Relaxed structures: P-3m1 La2O3(0001) on Immm Sr2PdO3(001)

2 cells of La2O3(0001) on 2 of Sr2PdO3(001), with [11-20] along [010]; the film is strained by +3.5% and +1.7% in the plane and −3.4% along its normal. The learned potential PET-MAD placed the film on the substrate, for up to three pairs of terminations. DFT then relaxed up to 6 Å on each side of the interface, with the rest of the substrate held and the rest of the film rigid, and the same atoms of each slab alone.

The interface (12 La, 42 O, 8 Pd and 16 Sr atoms), relaxed in r2SCAN+rVV10:
78
Lattice="0 3.9924 0 -7.0367 0 0 0 0 56" pbc="T T F"
O -5.276 1.996 7.392
O -1.757 1.996 7.392
Sr -3.522 3.991 7.531
Sr -0.003 3.991 7.531
O -5.284 3.991 9.348
O -1.766 3.991 9.348
Pd -5.275 1.994 9.43
Pd -1.757 1.994 9.43
Sr -3.521 3.992 11.294
Sr -0.003 3.992 11.294
O -5.276 1.995 11.478
O -1.758 1.995 11.478
O -3.518 0 13.758
O 0 0 13.758
Sr -5.277 1.996 13.927
Sr -1.759 1.996 13.927
Pd -3.518 0 15.807
Pd 0 0 15.807
O -3.518 1.996 15.807
O 0 1.996 15.807
Sr -5.277 1.996 17.686
Sr -1.759 1.996 17.686
O -3.518 0 17.856
O 0 0 17.856
O -5.277 1.996 20.147
O -1.759 1.996 20.147
Sr -3.518 0 20.317
Sr 0 0 20.317
O -5.277 0 22.196
O -1.759 0 22.196
Pd -5.277 1.996 22.196
Pd -1.759 1.996 22.196
Sr -3.518 0 24.076
Sr 0 0 24.076
O -5.277 1.996 24.245
O -1.759 1.996 24.245
O -0.019 0.016 26.54
O -3.537 3.975 26.541
Sr -5.254 1.995 26.695
Sr -1.736 1.997 26.695
O -3.419 1.947 28.545
O -6.933 2.044 28.547
Pd -0.054 0.05 28.594
Pd -3.574 3.941 28.596
Sr -5.248 1.849 30.426
Sr -1.728 2.14 30.419
O -0.069 0.115 30.659
O -3.589 3.875 30.662
O -5.058 1.357 32.822
O -1.544 2.631 32.808
La -0.287 0.603 33.274
La -3.797 3.387 33.269
O -2.635 0.727 34.829
O -6.187 3.25 34.842
La -5.065 0.997 36.281
La -1.538 2.98 36.28
O -0.346 1.002 36.91
O -3.869 2.978 36.9
O -5.068 0.992 38.682
O -1.549 2.988 38.682
La -0.354 0.992 39.298
La -3.872 2.988 39.298
O -2.72 0.99 40.731
O -6.238 2.986 40.731
La -5.077 0.992 42.162
La -1.558 2.988 42.162
O -0.366 0.991 42.78
O -3.885 2.987 42.78
O -5.081 0.994 44.539
O -1.563 2.99 44.539
La -0.374 0.99 45.171
La -3.893 2.986 45.171
O -2.748 0.998 46.594
O -6.266 2.994 46.594
La -5.141 0.988 48.078
La -1.623 2.985 48.078
O -0.436 0.99 48.642
O -3.955 2.986 48.642

The strained slab of P-3m1 La2O3(0001) alone (12 La and 18 O atoms), relaxed in r2SCAN+rVV10:
30
Lattice="0 3.9924 0 -7.0367 0 0 0 0 30.24" pbc="T T F"
O -4.993 0.988 7.211
O -1.392 2.984 7.579
La -3.837 2.985 7.876
La -0.158 0.988 7.956
O -5.937 2.985 9.278
O -2.862 0.988 9.424
La -4.99 0.989 10.79
La -1.593 2.985 10.755
O -0.363 0.989 11.294
O -3.828 2.985 11.464
O -5.055 0.989 13.183
O -1.537 2.985 13.183
La -0.341 0.989 13.799
La -3.86 2.985 13.799
O -2.707 0.987 15.232
O -6.226 2.983 15.232
La -5.064 0.989 16.664
La -1.546 2.985 16.664
O -0.354 0.988 17.282
O -3.872 2.985 17.282
O -5.069 0.991 19.041
O -1.551 2.987 19.041
La -0.362 0.987 19.673
La -3.88 2.983 19.673
O -2.736 0.995 21.095
O -6.254 2.992 21.095
La -5.129 0.986 22.579
La -1.611 2.982 22.579
O -0.424 0.987 23.143
O -3.942 2.983 23.143
